Relaxed crystal structures

Ti3ON (R3c), relaxed in r2SCAN:
{"group": "R3c", "cell": {"a": 5.161, "c": 14.45}, "sites": [["Ti", "18b", 0.0033, 0.3291, 0], ["O", "6a", 0, 0, 0.0903], ["N", "6a", 0, 0, 0.4115]]}

Ti3ON (C2/m), relaxed in r2SCAN:
{"group": "C2/m", "cell": {"a": 5.142, "b": 8.971, "c": 5.155, "beta": 109.88}, "sites": [["Ti", "4i", 0.2414, 0, 0.2459], ["Ti", "8j", 0.2461, 0.3286, 0.241], ["N", "4g", 0, 0.1639, 0], ["O", "4h", 0, 0.3355, 0.5]]}

ZrTaN3 (Pnma), relaxed in r2SCAN:
{"group": "Pnma", "cell": {"a": 5.736, "b": 3.095, "c": 12.09}, "sites": [["Zr", "4c", 0.158, 0.25, 0.2024], ["Ta", "4c", 0.2552, 0.25, 0.9499], ["N", "4c", 0.0323, 0.25, 0.3996], ["N", "4c", 0.1432, 0.25, 0.785], ["N", "4c", 0.3717, 0.25, 0.562]]}
